Relaxed structures: amorphous SiO2/HfO2 with an oxide layer of 75% Y and 25% Ce

Each slab has the added oxide between SiO2 below and HfO2 above. Learned potentials melted, quenched and relaxed it. DFT then relaxed only its middle, for up to 12 steps.

A slab (Ce2Hf24O109Si24Y6), relaxed in r2SCAN:
165
Lattice="10.5 0 0 0 10.5 0 0 0 30" pbc="T T F"
O 4.485 0.013 5.134
O 4.401 7.62 5.197
O 4.502 2.638 5.68
Si 3.951 9.093 5.733
O 2.312 8.982 5.774
O 3.802 5.15 5.876
Si 5.057 1.201 6.131
O 6.688 1.162 6.296
O 2.048 3.235 6.508
Si 3.596 3.694 6.524
Si 4.222 6.594 6.477
O 0.42 6.954 6.911
Si 1.615 8.083 6.983
O 10.227 4.294 7.133
O 8.996 0.065 7.183
O 5.656 6.439 7.22
O 4.698 9.013 7.196
O 8.428 6.353 7.409
O 2.917 7.122 7.392
Si 7.608 0.792 7.612
O 4.47 0.941 7.648
Si 0.862 3.185 7.608
Si 9.959 5.845 7.65
O 0.477 1.61 7.791
O 0.916 9.347 7.784
Si 10.395 0.1 8.045
O 4.059 3.789 8.072
Si 6.963 6.134 8.112
Si 5.059 10.08 8.344
O 6.933 4.547 8.402
O 8.03 2.126 8.483
O 6.671 10.283 8.511
O 1.39 3.783 9.035
O 10.136 5.826 9.251
Si 7.273 3.295 9.373
O 7.01 6.936 9.479
Si 4.346 3.356 9.621
O 10.07 10.367 9.614
O 5.808 2.69 9.756
Si 0.838 5.016 9.931
O 4.507 10.109 9.869
O 1.992 6.128 10.075
O 4.486 7.262 10.288
O 4.258 4.781 10.392
O 3.416 2.395 10.587
O 8.026 3.786 10.72
Si 3.45 6.121 10.731
Si 6.077 7.275 10.731
O 6.411 8.811 11.007
O 0.139 1.845 11.101
Si 10.331 0.245 11.153
O 0.228 4.425 11.306
Si 5.203 9.837 11.335
O 8.93 10.477 11.936
O 6.344 6.301 11.975
O 1.04 10.079 11.965
O 6.18 0.48 12.117
Si 0.438 3.014 12.131
Si 3.429 2.495 12.23
O 3.142 6.182 12.338
O 4.11 9.19 12.299
Ce 8.484 5.001 12.522
O 1.969 3.098 12.674
O 4.577 3.496 12.77
O 9.024 7.063 12.765
Si 7.59 10.443 12.83
O 3.674 1.141 13.051
Hf 2.508 9.799 13.338
O 7.345 8.958 13.429
O 10.04 3.026 13.458
Y 5.011 5.518 13.537
O 6.915 4.368 13.714
O 0.697 5.562 13.685
Si 2.055 6.398 13.661
O 1.896 7.968 13.786
O 7.826 1.017 14.038
Y 5.916 2.247 14.05
Si 8.512 7.966 13.996
O 1.495 0.682 14.709
O 2.993 5.596 14.746
O 9.447 8.995 14.884
Y 1.297 3.899 14.963
Y 9.886 0.704 15.096
O 8.069 6.959 15.209
O 3.52 9.656 15.206
O 3.227 2.93 15.302
O 5.279 0.969 15.745
O 8.607 4.204 15.697
O 5.361 6.228 15.663
Hf 3.153 1.05 15.911
O 6.005 3.423 16.014
O 6.688 8.997 16.2
Hf 7.062 5.406 16.34
O 0.04 2.534 16.456
Ce 4.811 8.536 16.616
Y 4.067 4.477 16.779
Hf 8.57 8.459 16.839
Si 9.134 3.266 16.85
O 1.917 4.443 17.171
O 9.798 10.283 17.165
O 8.138 2.058 17.347
Hf 6.002 1.793 17.364
O 2.322 0.538 17.686
O 10.22 7.601 17.746
O 2.946 7.925 17.732
O 4.17 2.431 17.785
O 7.828 6.702 17.795
O 9.588 4.291 18.02
O 6.015 4.926 18.02
O 5.132 0.022 18.235
Y 1.121 9.181 18.336
O 7.78 9.435 18.488
Hf 0.95 3.528 18.584
Hf 8.958 0.583 18.919
O 5.269 7.759 18.916
Hf 9.499 6.152 19.02
Hf 3.583 1.036 19.283
O 10.291 2.035 19.573
Hf 3.35 7.049 19.552
O 7.141 1.076 19.783
O 0.698 5.127 19.765
O 4.131 5.17 19.824
Hf 6.33 6.029 19.779
O 2.282 2.836 19.941
O 8.092 5.195 19.95
Hf 6.314 9.472 19.876
O 10.09 9.795 19.942
O 1.651 7.927 20.13
O 4.809 2.321 20.363
O 2.086 0.304 20.504
O 7.181 7.827 20.671
O 4.554 10.246 20.689
O 9.767 7.027 20.905
Hf 3.632 3.739 21.326
O 4.169 7.419 21.282
Hf 0.824 1.796 21.403
Hf 6.164 1.716 21.741
Hf 0.309 8.797 21.663
Hf 0.412 5.422 21.835
O 6.532 5.665 21.795
O 6.958 10.268 21.911
O 2.413 5.138 22.056
Hf 3.316 0.047 22.291
O 0.006 3.472 22.337
O 10.465 0.304 22.433
Hf 8.179 7.091 22.372
O 2.564 1.976 22.463
O 7.986 2.179 22.629
O 5.198 3.599 22.565
O 2.031 9.102 22.594
O 0.945 7.013 22.842
Hf 3.036 7.171 22.846
O 9.121 8.77 22.99
O 5.033 0.79 23.115
O 9.242 5.513 23.078
Hf 8.754 0.428 23.549
O 4.153 8.904 23.546
Hf 6.072 9.355 23.528
Hf 5.84 5.313 23.588
O 6.638 7.383 23.698
Hf 8.879 3.555 23.763
O 4.086 6.044 24.09
O 7.224 4.314 24.562
O 9.477 1.9 24.668
O 7.312 10.236 24.719

A slab (Ce2Hf24O109Si24Y6), relaxed in r2SCAN:
165
Lattice="10.5 0 0 0 10.5 0 0 0 29" pbc="T T F"
O 0.985 2.749 5.08
O 1.237 5.369 5.207
O 4.037 5.784 5.278
O 2.299 7.861 5.432
O 2.121 0.061 5.454
O 10.129 0.573 5.455
O 9.185 4.072 5.663
Si 1.067 1.28 5.789
O 7.373 2.01 5.842
Si 0.334 4.105 5.777
O 6.572 4.59 5.766
Si 2.515 6.272 5.755
O 6.233 7.219 5.826
O 8.583 8.67 5.759
Si 5.492 5.781 6.092
Si 7.741 3.559 6.294
Si 1.964 9.177 6.329
O 6.373 9.893 6.299
Si 9.562 9.841 6.367
Si 7.108 8.425 6.458
Si 7.122 0.737 6.857
O 0.416 9.106 6.879
O 8.574 0.166 7.384
O 1.441 1.63 7.358
O 0.587 4.054 7.378
O 2.531 6.176 7.373
O 5.068 5.57 7.652
O 2.905 9.26 7.655
O 7.752 3.458 7.949
O 3.155 3.699 7.923
O 7.347 8.009 8.018
O 6.284 1.317 8.114
Si 1.657 3.068 8.095
Si 3.575 5.255 8.207
Si 6.745 2.54 9.088
O 5.596 3.744 9.219
Si 2.66 9.608 9.268
Si 8.116 7.597 9.357
O 9.732 7.668 9.4
O 1.6 0.261 9.683
O 1.312 2.835 9.657
O 7.566 6.063 9.718
O 3.623 5.703 9.784
O 4.143 10.094 9.831
O 1.899 8.269 9.909
Si 6.64 4.745 9.969
O 7.667 3.522 10.335
O 9.7 1.34 10.388
O 6.441 1.408 10.423
O 7.553 8.638 10.448
Si 0.838 1.47 10.462
Si 0.455 7.772 10.531
Si 5.101 0.478 10.871
O 5.135 7.649 10.945
O 0.623 6.197 11.02
Si 4.436 6.218 11.077
O 5.771 5.232 11.309
Si 6.415 8.446 11.586
O 4.18 1.49 11.671
O 10.471 8.614 11.808
Ce 8.408 1.948 11.934
O 5.834 9.916 11.898
O 1.158 1.579 12.033
O 9.54 4.146 12.077
Si 0.202 5.25 12.253
O 3.532 6.231 12.417
Y 7.74 5.369 12.702
O 7.219 7.628 12.743
O 1.562 4.49 12.773
O 7.128 3.237 13.043
Y 2.909 1.965 13.174
Si 2.947 5.091 13.398
O 9.913 6.189 13.414
O 8.427 0.258 13.498
O 4.016 3.933 13.612
Y 9.28 8.588 13.557
O 3.304 0.085 14.333
O 2.441 5.596 14.84
Y 5.964 3.502 14.909
O 7.611 5.204 14.861
O 6.05 0.026 15.081
O 10.145 9.822 15.27
Hf 8.063 0.23 15.436
Si 4.539 0.37 15.424
O 4.316 2.027 15.455
Ce 9.608 4.983 15.568
O 0.13 3.264 15.662
O 3.129 7.971 15.705
O 7.792 8.612 15.665
Y 1.766 9.881 15.742
O 7.476 2.219 15.771
Si 2.173 6.709 15.943
O 0.579 7.039 16.054
O 3.959 10.173 16.804
O 5.748 3.926 17.231
O 1.663 1.067 17.346
Hf 7.266 7.698 17.324
O 9.028 1.131 17.415
O 8.981 6.407 17.443
O 5.489 6.624 17.351
O 1.97 3.759 17.543
O 9 3.816 17.532
O 2.593 6.285 17.456
Y 3.804 2.581 17.593
O 5.687 1.375 17.713
Hf 0.301 2.666 17.707
O 1.822 8.834 17.72
Hf 7.281 2.568 17.811
Hf 3.957 8.044 17.794
Hf 10.496 7.913 18.015
O 8.699 8.893 18.22
O 5.943 8.973 18.15
Hf 5.558 5.29 18.97
Hf 5.336 0.089 19.135
Hf 2.148 5.107 19.086
Hf 8.947 5.154 19.135
Hf 1.992 10.446 19.086
Hf 9.151 0.112 19.151
O 3.9 4.126 19.238
O 7.238 4.013 19.345
O 0.263 4.119 19.276
O 7.288 6.598 19.45
O 3.696 9.333 19.361
O 7.343 1.132 19.541
O 3.656 1.343 19.493
O 0.254 1.434 19.507
O 0.305 6.628 19.46
O 3.877 6.685 19.514
O 0.262 9.391 19.464
O 2.027 0.229 21.201
O 5.536 0.232 21.199
O 9.037 0.232 21.195
O 2.025 5.481 21.203
O 5.534 5.486 21.199
O 9.031 5.485 21.206
O 2.03 2.753 21.401
O 5.532 2.757 21.392
O 9.03 2.76 21.393
O 2.039 8.006 21.398
O 5.539 8.009 21.39
O 9.042 8.007 21.398
Hf 0.278 1.639 21.684
Hf 3.782 1.641 21.687
Hf 7.284 1.641 21.68
Hf 0.288 6.89 21.692
Hf 3.788 6.892 21.685
Hf 7.288 6.892 21.686
Hf 2.03 4.224 22.787
Hf 5.533 4.226 22.781
Hf 9.031 4.225 22.786
Hf 2.04 9.475 22.787
Hf 5.541 9.474 22.782
Hf 9.041 9.477 22.782
O 0.283 0.264 23.156
O 3.785 0.266 23.155
O 7.293 0.266 23.15
O 0.277 3.073 23.213
O 3.784 3.077 23.212
O 7.28 3.075 23.209
O 0.282 5.514 23.163
O 3.781 5.516 23.153
O 7.279 5.518 23.159
O 0.293 8.322 23.219
O 3.795 8.325 23.213
O 7.288 8.325 23.211

A slab (Ce2Hf24O109Si24Y6), relaxed in r2SCAN:
165
Lattice="10.5 0 0 0 10.5 0 0 0 29" pbc="T T F"
O 3.092 10.142 5.237
O 5.09 1.649 5.254
O 2.459 2.173 5.27
O 7.808 2.2 5.519
O 2.63 7.328 5.544
Si 3.602 1.123 5.74
O 10.441 2.784 5.834
O 6.095 4.151 5.781
O 2.141 4.635 5.928
O 9.418 0.23 5.998
Si 6.279 2.517 5.971
O 0.182 6.115 5.99
Si 3.26 8.761 6.087
Si 1.507 3.139 6.167
Si 9.194 1.832 6.296
Si 1.749 6.162 6.32
O 4.846 8.746 6.311
O 8.343 5.433 6.427
O 9.32 8.074 6.554
O 6.265 6.781 6.727
Si 6.777 5.261 6.771
O 7.219 9.412 6.849
Si 9.443 6.507 6.926
Si 8.832 9.543 6.95
Si 6.088 8.315 7.217
O 3.617 1.126 7.371
O 6.202 2.205 7.57
O 2.619 8.9 7.565
O 1.699 2.822 7.762
O 8.988 1.961 7.921
O 1.749 6.509 7.928
O 6.53 4.688 8.271
Si 3.077 2.262 8.398
O 9.324 9.931 8.449
O 4.138 3.494 8.498
Si 5.746 3.326 8.648
O 9.465 6.393 8.557
Si 2.61 7.685 8.639
O 5.972 8.357 8.85
O 3.969 6.852 8.953
Si 8.904 0.856 9.136
O 9.683 3.971 9.554
O 7.48 0.664 9.891
O 2.905 1.725 9.881
Si 9.865 5.566 9.864
Si 5.197 7.434 9.967
O 2.07 8.29 10.048
O 6.303 2.932 10.096
O 0.93 5.773 10.201
O 9.932 1.422 10.264
Ce 2.685 4.771 10.536
Si 10.159 2.954 10.715
O 5.742 6.187 10.771
Si 6.535 1.521 10.913
O 4.457 8.491 10.99
O 5.028 0.916 11.096
O 1.2 3.227 11.138
O 9.043 5.902 11.2
Si 3.704 1.836 11.335
Si 2.94 8.095 11.44
O 4.137 3.43 11.483
O 2.983 6.477 11.748
O 9.416 3.37 12.123
O 7.121 1.75 12.369
O 2.784 1.415 12.552
Si 9.153 5.016 12.597
Y 5.622 5.102 12.764
O 2.375 8.691 12.808
O 7.727 5.102 13.28
O 0.056 5.272 13.359
Y 1.014 3.055 13.46
O 2.662 4.446 13.478
O 4.609 6.561 13.939
Ce 2.321 6.276 14.125
Y 2.732 10.402 14.156
O 0.801 1.061 14.346
Y 6.649 1.78 14.436
O 5.613 3.767 14.647
O 4.649 1.026 14.866
O 4.302 9.097 15.399
O 0.021 3.359 15.571
O 6.703 10.314 15.809
O 0.781 6.023 16.04
Y 5.101 7.183 15.974
Si 5.073 10.405 15.974
O 3.299 6.067 16.135
O 7.392 2.981 16.222
Si 6.107 4.042 16.171
Hf 0.841 1.361 16.295
O 1.897 10.108 16.26
O 2.418 2.537 16.371
O 6.618 5.595 16.414
Si 0.095 4.655 16.51
O 5.08 3.6 17.365
O 4.489 0.158 17.493
O 9.6 1.195 17.509
O 9.305 4.795 17.504
Y 7.955 9.675 17.723
O 1.144 4.375 17.837
Hf 2.291 6.301 17.833
O 9.091 7.774 17.799
O 6.46 7.94 17.784
O 1.263 8.057 17.976
O 3.786 7.74 18.127
O 6.877 0.993 18.155
Hf 7.965 2.598 18.185
Hf 7.762 6.276 18.161
Hf 2.595 9.622 18.19
O 1.711 1.068 18.314
Hf 2.751 3.03 18.253
O 7.196 4.389 18.628
O 3.507 4.956 18.853
Hf 5.363 4.23 19.448
Hf 10.345 7.987 19.438
O 9.371 9.822 19.445
Hf 5.348 0.835 19.461
Hf 0.065 0.968 19.502
O 4.135 2.444 19.549
Hf 5.271 8.125 19.499
O 9.387 2.736 19.616
Hf 10.377 4.552 19.569
O 1.224 6.201 19.831
O 9.125 6.188 19.773
O 6.195 6.264 19.818
O 4.008 9.758 19.755
O 1.378 2.91 19.944
O 6.596 9.607 19.91
O 1.32 9.666 19.931
O 6.59 2.562 20.008
O 0.148 0.947 21.591
O 5.398 0.942 21.603
O 0.144 4.443 21.592
O 5.394 4.437 21.605
O 0.146 7.945 21.593
O 5.395 7.933 21.604
O 2.678 0.942 21.787
O 7.926 0.94 21.797
O 2.673 4.446 21.789
O 7.92 4.437 21.805
O 2.675 7.944 21.789
O 7.924 7.939 21.8
Hf 1.56 2.693 22.07
Hf 6.809 2.687 22.091
Hf 1.559 6.194 22.073
Hf 6.809 6.188 22.091
Hf 1.56 9.694 22.073
Hf 6.812 9.689 22.087
Hf 4.144 0.94 23.184
Hf 9.401 0.941 23.182
Hf 4.142 4.441 23.185
Hf 9.401 4.438 23.183
Hf 4.142 7.94 23.185
Hf 9.399 7.94 23.183
O 0.196 2.693 23.549
O 0.195 6.191 23.55
O 0.194 9.696 23.548
O 2.997 2.693 23.6
O 5.439 2.688 23.564
O 8.254 2.687 23.617
O 2.997 6.195 23.605
O 5.44 6.186 23.564
O 8.255 6.191 23.613
O 2.996 9.692 23.607
O 5.438 9.69 23.554
O 8.253 9.692 23.613

A slab (Ce2Hf24O109Si24Y6), relaxed in r2SCAN:
165
Lattice="10.5 0 0 0 10.5 0 0 0 29" pbc="T T F"
O 4.387 8.602 5.067
O 2.157 7.042 5.207
O 7.006 9.18 5.232
O 1.742 9.541 5.285
O 4.971 0.527 5.477
O 9.665 8.575 5.495
Si 2.89 8.423 5.643
Si 5.517 9.542 5.784
O 5.868 2.868 5.922
O 2.182 4.626 5.947
O 10.315 5.756 5.887
O 10.125 0.453 6.015
O 7.888 6.806 5.991
O 8.047 4.34 6.091
Si 8.16 8.385 6.066
Si 0.329 9.527 6.105
O 3.144 2.26 6.23
Si 1.388 6 6.184
Si 4.702 1.822 6.388
O 0.4 2.81 6.405
Si 8.85 5.644 6.556
Si 1.938 3.24 6.71
Si 7.188 3.207 6.813
Si 9.874 1.693 6.987
O 8.286 2.009 6.969
O 3.113 8.473 7.26
O 5.635 9.435 7.397
O 0.643 9.047 7.643
O 1.496 6.551 7.716
O 8.072 8.752 7.66
O 4.987 1.571 7.981
O 8.966 5.626 8.179
Si 1.843 8.073 8.184
O 1.97 3.516 8.294
O 6.578 3.609 8.283
O 10.328 1.296 8.471
Si 6.776 9.222 8.524
O 7.083 0.256 9.02
Si 5.706 1.034 9.304
Si 5.596 3.694 9.561
Si 2.462 3.03 9.739
O 4.008 3.44 9.685
Si 9.393 6.061 9.701
O 2.449 7.911 9.676
Si 0.439 1.024 9.926
O 2.034 1.455 9.887
O 10.283 7.41 9.93
O 6.176 8.507 9.853
O 4.607 0.125 10.042
O 6.067 2.295 10.318
O 5.767 5.116 10.264
O 10.008 4.744 10.401
O 0.265 10.001 10.374
O 8.043 6.425 10.514
O 10.182 2.088 10.894
O 1.749 3.72 11.034
Si 5.311 9.432 10.964
Si 0.026 8.567 11.119
Si 6.946 5.558 11.289
Si 2.793 7.685 11.282
Si 0.123 3.587 11.352
O 4.08 8.617 11.571
O 7.505 4.181 11.9
O 1.397 8.206 11.941
O 3.199 6.295 12.015
O 6.161 10.27 12.002
O 9.334 8.634 12.155
O 6.307 6.536 12.43
Y 5.347 1.839 12.515
O 10.422 3.677 12.944
O 4.04 3.767 12.958
Hf 4.607 5.638 13.369
Y 8.019 7.748 13.474
O 7.051 2.03 13.839
Hf 8.085 3.906 13.836
O 8.865 5.769 13.94
Y 2.002 3.935 14.028
O 4.377 0.787 14.107
O 6.313 4.716 14.446
O 4.21 7.82 14.473
O 6.633 9.217 14.514
O 1.055 5.674 14.867
O 3.691 5.368 15.149
Hf 6.545 0.713 15.278
Si 5.373 8.53 15.297
O 9.035 3.752 15.623
O 2.176 2.4 15.697
O 8.72 7.584 15.655
Hf 3.438 0.73 15.826
Hf 9.816 5.677 15.8
Y 2.366 7.314 15.868
O 6.085 7.232 16.071
O 5.258 1.945 16.318
O 2.529 9.545 16.298
O 5.073 9.763 16.349
O 8.058 0.891 16.357
Y 5.553 4.937 16.445
Si 7.59 7.375 16.784
O 0.426 6.903 17.091
O 7.833 5.817 17.237
Y 8.943 2.421 17.494
O 0.35 4.154 17.475
Hf 1.96 2.85 17.717
O 6.884 3.482 17.819
O 3.8 3.969 17.753
O 7.474 8.539 17.841
O 3.432 7.364 17.855
O 0.042 9.449 17.939
O 3.308 1.255 17.985
O 0.483 1.667 18.341
Hf 5.183 2.322 18.348
O 5.655 5.897 18.713
Ce 3.716 9.379 18.682
O 5.706 0.534 18.914
Hf 0.132 7.705 18.878
O 8.55 0.802 19.158
Hf 7.331 4.93 19.273
Hf 10.392 0.103 19.428
Hf 0.145 4.714 19.431
Ce 3.638 5.596 19.362
O 9.214 6.155 19.366
Hf 7.218 9.777 19.353
O 1.508 6.24 19.514
O 1.937 3.611 19.736
O 8.925 3.575 19.736
O 5.412 8.66 19.845
O 1.762 8.933 19.794
O 5.496 3.575 19.919
O 9.083 8.841 19.941
O 0.181 4.777 21.496
O 3.681 4.778 21.497
O 7.183 4.774 21.496
O 0.189 10.028 21.491
O 3.688 10.023 21.492
O 7.183 10.027 21.495
O 3.684 2.25 21.683
O 7.18 2.249 21.687
O 0.182 2.252 21.689
O 0.178 7.501 21.69
O 3.682 7.498 21.693
O 7.186 7.496 21.684
Hf 1.933 3.367 21.976
Hf 5.431 3.369 21.978
Hf 8.93 3.367 21.978
Hf 1.931 8.614 21.975
Hf 5.435 8.615 21.977
Hf 8.932 8.617 21.975
Hf 0.184 0.779 23.076
Hf 3.685 0.779 23.074
Hf 7.181 0.781 23.078
Hf 0.177 6.029 23.081
Hf 3.679 6.029 23.083
Hf 7.182 6.031 23.08
O 1.937 9.983 23.447
O 5.436 9.986 23.449
O 8.936 9.99 23.443
O 1.936 1.925 23.499
O 5.43 1.93 23.506
O 8.93 1.93 23.505
O 1.93 4.733 23.451
O 5.429 4.737 23.453
O 8.93 4.737 23.451
O 1.926 7.176 23.505
O 5.435 7.178 23.503
O 8.928 7.181 23.511

A slab (Ce2Hf24O109Si24Y6), relaxed in r2SCAN:
165
Lattice="10.5 0 0 0 10.5 0 0 0 29" pbc="T T F"
O 2.104 0.169 5.243
O 1.002 2.716 5.181
O 2.278 7.878 5.202
O 9.487 4.816 5.298
O 1.642 5.239 5.309
O 3.65 2.209 5.446
O 10.461 9.365 5.505
Si 0.465 4.179 5.723
Si 2.14 1.703 5.795
Si 1.547 9.244 5.784
O 6.905 5.936 5.946
O 4.192 6.049 5.888
Si 2.596 6.413 5.907
O 9.032 7.354 5.888
O 7.857 9.764 5.851
O 5.622 3.816 6.045
O 6.033 1.217 6.218
Si 8.516 5.862 6.159
Si 9.152 8.893 6.317
Si 4.952 2.414 6.393
Si 5.515 5.344 6.561
Si 6.982 0.121 6.92
O 0.287 3.91 7.313
O 2.01 1.713 7.431
O 1.738 9.137 7.388
O 2.138 6.531 7.462
O 8.753 5.523 7.723
O 6.092 9.52 7.75
O 8.085 0.843 7.903
O 4.447 2.524 7.944
O 9.304 9.105 7.952
O 5.449 5.414 8.196
O 3.814 0.083 8.311
Si 2.284 7.912 8.285
Si 9.769 4.477 8.413
Si 3.244 1.565 8.474
O 3.886 8.082 8.533
Si 4.805 9.402 8.721
Si 8.786 10.286 8.937
O 9.084 3.406 9.446
O 0.247 5.337 9.423
O 1.583 7.887 9.692
O 10.003 0.365 9.829
Si 5.757 5.14 9.756
O 2.755 1.903 10.008
O 7.731 9.803 10.038
O 7.365 5.157 10.06
O 5.253 3.694 10.179
O 5.224 9.444 10.283
O 5.199 6.331 10.726
Si 8.285 4.05 10.753
Si 0.446 5.107 10.99
Si 6.534 9.854 11.137
Si 1.514 7.908 11.281
Si 1.981 2.281 11.412
O 1.298 3.778 11.361
Si 10.363 10.494 11.365
O 0.361 8.992 11.539
O 9.448 4.897 11.632
O 1.196 6.357 11.694
O 0.856 1.18 11.802
O 7.715 3.03 11.843
O 6.257 0.763 11.856
Y 5.084 2.735 11.994
O 2.77 8.421 12.108
Si 5.266 6.038 12.35
O 7.056 8.851 12.321
O 9.117 10.436 12.445
O 4.207 4.805 12.544
O 2.989 2.412 12.646
O 6.713 5.594 12.866
O 4.81 7.336 13.206
Si 8.389 9.07 13.234
Y 7.757 1.541 13.45
O 9.239 7.758 13.404
Si 3.474 8.156 13.565
Y 2.425 4.717 13.848
Y 8.658 5.677 13.784
O 0.335 5.478 14.131
O 5.815 2.295 14.184
O 3.871 9.541 14.271
O 2.471 7.177 14.437
O 8.054 9.852 14.642
O 9.112 1.736 15.145
O 4.218 5.215 15.064
O 7.461 4.496 15.437
Hf 0.549 7.009 15.492
Hf 5.486 3.742 15.581
Ce 4.271 0.588 15.725
O 0.369 9.121 15.697
O 9.117 6.712 15.895
O 3.631 2.729 15.974
O 1.856 4.963 16.129
Hf 9.415 10.474 16.166
O 2.515 0.091 16.599
Hf 3.526 6.123 16.72
Y 8.548 3.079 16.782
Y 7.21 6.518 16.87
O 4.894 7.662 16.929
O 6.289 2.553 17.087
O 5.447 5.172 17.148
O 1.839 7.388 17.136
O 0.16 1.372 17.343
O 5.53 10.433 17.409
Ce 1.854 3.315 17.592
O 8.21 0.654 17.661
O 10.158 4.324 17.675
Hf 1.494 9.295 17.68
O 9.954 9.145 18.024
O 3.364 4.872 18.38
O 7.283 8.185 18.366
O 7.554 5.113 18.542
Hf 5.249 8.642 18.598
Hf 6.559 1.367 18.687
O 3.189 1.936 18.709
O 3.273 9.217 18.839
O 8.368 2.633 19.108
Hf 5.395 4.838 19.097
Hf 9.846 1.165 19.222
Hf 9.321 4.615 19.435
Hf 8.872 8.368 19.535
O 1.157 10.439 19.601
O 5.423 6.724 19.731
O 0.344 3.017 19.808
O 5.702 2.978 19.784
O 9.879 6.57 19.769
O 5.442 10.376 19.837
Hf 3.192 0.493 19.878
O 8.868 10.206 20.172
O 1.974 1.35 21.432
O 7.221 1.346 21.42
O 1.978 4.847 21.439
O 7.224 4.853 21.423
O 1.975 8.343 21.432
O 7.223 8.344 21.427
O 4.695 1.338 21.62
O 9.95 1.348 21.622
O 4.7 4.841 21.629
O 9.951 4.845 21.626
O 4.698 8.339 21.627
O 9.949 8.346 21.62
Hf 0.568 3.096 21.921
Hf 5.811 3.09 21.904
Hf 0.569 6.596 21.917
Hf 5.817 6.591 21.915
Hf 0.566 10.095 21.912
Hf 5.812 10.091 21.91
Hf 3.23 1.337 23.017
Hf 8.478 1.345 23.006
Hf 3.233 4.838 23.022
Hf 8.478 4.845 23.009
Hf 3.23 8.337 23.018
Hf 8.481 8.345 23.009
O 1.939 3.09 23.396
O 4.382 3.085 23.439
O 7.186 3.097 23.372
O 9.626 3.094 23.442
O 1.938 6.597 23.394
O 4.382 6.587 23.445
O 7.188 6.596 23.388
O 9.628 6.597 23.436
O 1.939 10.095 23.384
O 4.381 10.087 23.442
O 7.186 10.101 23.378
O 9.628 10.095 23.435

A slab (Ce2Hf24O109Si24Y6), relaxed in r2SCAN:
165
Lattice="10.5 0 0 0 10.5 0 0 0 29" pbc="T T F"
O 3.56 4.599 5.018
O 1.228 3.155 5.221
O 5.62 2.829 5.344
O 6.222 5.467 5.272
O 1.014 5.761 5.371
O 0.452 0.403 5.615
O 6.392 0.08 5.729
Si 5.069 4.354 5.664
Si 2.032 4.522 5.669
O 8.871 6.285 5.685
O 6.923 8.059 5.793
O 0.21 8.219 5.875
Si 7.275 6.494 6.027
Si 0.953 1.858 6.182
Si 10.4 6.647 6.172
Si 6.131 1.59 6.296
Si 10.399 9.663 6.548
Si 7.186 9.444 6.608
O 8.786 9.761 6.718
O 2.431 1.623 6.791
O 7.603 1.926 6.855
O 10.278 2.245 7.236
O 4.848 4.446 7.271
O 2.263 4.556 7.281
O 5.017 1.381 7.449
O 8.531 4.134 7.611
O 7.056 6.276 7.618
Si 8.781 2.547 7.743
O 0.083 6.417 7.782
Si 3.51 1.493 7.983
O 0.661 9.747 7.993
O 6.623 9.384 8.143
Si 3.548 4.322 8.24
Si 7.683 5.137 8.549
O 3.064 0.186 8.792
O 3.448 2.837 8.888
O 8.89 1.999 9.269
Si 10.127 6.593 9.304
Si 1.543 10.304 9.253
O 3.446 5.392 9.421
O 6.687 4.29 9.467
O 8.806 5.721 9.6
O 9.76 8.113 9.655
Si 6.426 9.838 9.707
O 0.847 1.169 9.828
O 6.648 0.884 10.002
O 0.892 6.106 10.164
Si 9.86 1.314 10.444
O 7.375 8.803 10.507
O 1.658 9.283 10.519
O 4.986 9.586 10.513
Si 2.416 5.819 10.578
Y 7.258 2.731 10.788
Si 8.934 8.785 10.887
O 9.415 10.344 10.905
O 3.065 7.168 11.175
O 9.47 2.3 11.655
O 2.264 4.709 11.707
Si 2.276 8.448 11.745
Si 4.778 10.092 12.024
O 9.183 8.026 12.253
O 4.461 1.142 12.366
O 3.445 9.293 12.557
O 6.629 2.6 12.806
O 1.673 2.489 12.989
O 4.225 3.65 12.982
Si 2.548 3.796 12.981
O 1.416 7.975 13.036
O 5.985 9.706 13.038
Si 5.152 2.309 13.26
Y 10.186 2.305 13.806
Y 9.933 7.229 14.017
O 2.506 4.628 14.388
O 10.36 4.885 14.47
Si 6.341 9.595 14.604
Ce 3.128 8.073 14.724
O 7.58 8.568 14.82
O 5.031 2.333 14.906
O 8.444 3.22 14.916
O 4.653 6.412 14.882
O 8.2 6.008 15.031
O 9.897 0.475 15.116
Hf 4.467 4.411 15.187
O 6.979 0.388 15.349
Si 8.997 4.662 15.353
O 5.057 9.057 15.461
O 2.18 9.852 15.511
O 0.96 2.522 15.716
O 1.656 6.951 15.828
O 9.968 8.333 15.893
Y 6.504 6.885 16.056
O 6.158 4.511 16.213
Y 6.949 2.391 16.292
Y 1.304 4.574 16.268
Hf 8.639 9.824 16.272
Hf 1.042 0.697 16.37
O 3.421 4.41 16.875
O 9.493 4.501 16.919
Hf 0.871 8.045 17.366
O 7.166 8.578 17.507
O 8.419 1.037 17.58
O 10.394 10.023 17.671
O 2.393 1.397 17.871
O 2.667 9.112 17.962
Ce 4.222 0.125 18.093
O 5.718 1.775 18.079
O 5.621 6.516 18.116
O 9.921 6.747 18.079
O 2.388 6.598 18.379
Hf 4.052 5.375 18.562
O 0.865 3.701 18.808
Hf 9.634 4.746 18.95
O 7.818 3.772 19.237
Hf 9.16 0.512 19.33
Hf 6.503 7.937 19.292
O 4.732 8.964 19.502
O 4.299 3.685 19.57
O 0.858 8.549 19.64
Hf 2.143 2.302 19.668
O 8.338 9.216 19.663
Hf 6.207 2.732 19.77
Hf 2.838 8.005 19.774
Hf 9.621 7.65 19.881
O 0.537 1.149 20.124
O 3.832 1.053 20.081
O 7.781 6.549 20.077
O 7.495 1.189 20.234
O 0.184 5.922 20.301
O 4.04 6.434 20.291
O 2.329 2.332 21.864
O 5.832 2.335 21.861
O 9.323 2.338 21.865
O 2.345 7.581 21.857
O 5.839 7.585 21.857
O 9.331 7.586 21.864
O 2.338 5.054 22.057
O 5.838 5.056 22.059
O 9.337 5.06 22.067
O 2.334 10.306 22.053
O 5.838 10.309 22.052
O 9.336 10.308 22.056
Hf 0.585 0.922 22.346
Hf 4.086 0.923 22.342
Hf 7.586 0.927 22.344
Hf 0.59 6.169 22.347
Hf 4.089 6.172 22.343
Hf 7.586 6.175 22.349
Hf 2.335 3.586 23.45
Hf 5.834 3.586 23.449
Hf 2.34 8.834 23.442
Hf 5.839 8.837 23.442
Hf 9.337 8.839 23.447
Hf 9.333 3.587 23.454
O 0.579 2.29 23.82
O 4.085 2.292 23.817
O 7.579 2.294 23.822
O 0.595 7.54 23.814
O 4.093 7.543 23.815
O 7.583 7.545 23.821
O 0.589 4.732 23.879
O 4.084 4.735 23.875
O 7.584 4.737 23.879
O 0.587 9.981 23.873
O 4.087 9.985 23.867
O 7.589 9.988 23.87
